Relaxed surfaces of YAlIr (Pnma)

Miller indices refer to the conventional cell with roughly a = 6.8 Å, b = 4.4 Å, c = 7.7 Å. A slab's termination, or an adsorbate's site, needn't be the most stable one. Unless it was free, the lattice is the bulk crystal's, which may come from another functional.

A (112) slab (16 Al, 16 Ir and 16 Y atoms), relaxed in r2SCAN:
48
Lattice="8.0625 0 0 -3.6421 10.6849 0 0 0 24.7044" pbc="T T F"
Al 1.14 10.086 7.813
Ir 2.495 5.486 7.969
Y 4.676 7.34 7.997
Ir -0.496 8.211 7.988
Y 6.853 1.733 8.223
Al 2.034 3.042 8.38
Al 4.572 4.169 8.481
Y -0.316 5.359 8.583
Y -1.855 10.471 8.754
Ir 4.109 1.707 8.901
Ir 3.339 9.704 9.027
Al 1.735 7.646 9.082
Ir 0.29 3.038 10.242
Al -1.027 7.862 10.341
Ir 5.459 5.79 10.393
Y 2.57 5.009 10.673
Y 1.126 10.204 10.868
Al 7.795 0.581 11.007
Al 2.484 1.829 11.01
Y 5.519 2.929 11.227
Y 4.03 8.12 11.45
Ir 1.145 7.339 11.617
Ir -1.75 10.036 11.629
Al -0.467 5.257 11.723
Al 4.887 5.428 12.981
Ir 6.171 0.649 13.075
Ir 3.276 3.346 13.087
Y 0.391 2.564 13.255
Y -1.098 7.756 13.478
Al 1.937 8.856 13.694
Al -3.374 10.104 13.698
Y 3.295 0.481 13.836
Y 1.85 5.676 14.031
Ir -1.039 4.894 14.312
Al 5.447 2.823 14.364
Ir 4.131 7.647 14.463
Al 2.685 3.039 15.622
Ir 1.082 0.981 15.678
Ir 0.312 8.978 15.803
Y 6.276 0.214 15.95
Y 4.736 5.326 16.121
Al -0.151 6.516 16.223
Al 2.386 7.643 16.325
Y -2.432 8.952 16.481
Ir 4.917 2.474 16.716
Y -0.256 3.345 16.707
Ir 1.926 5.199 16.735
Al 3.281 0.599 16.892
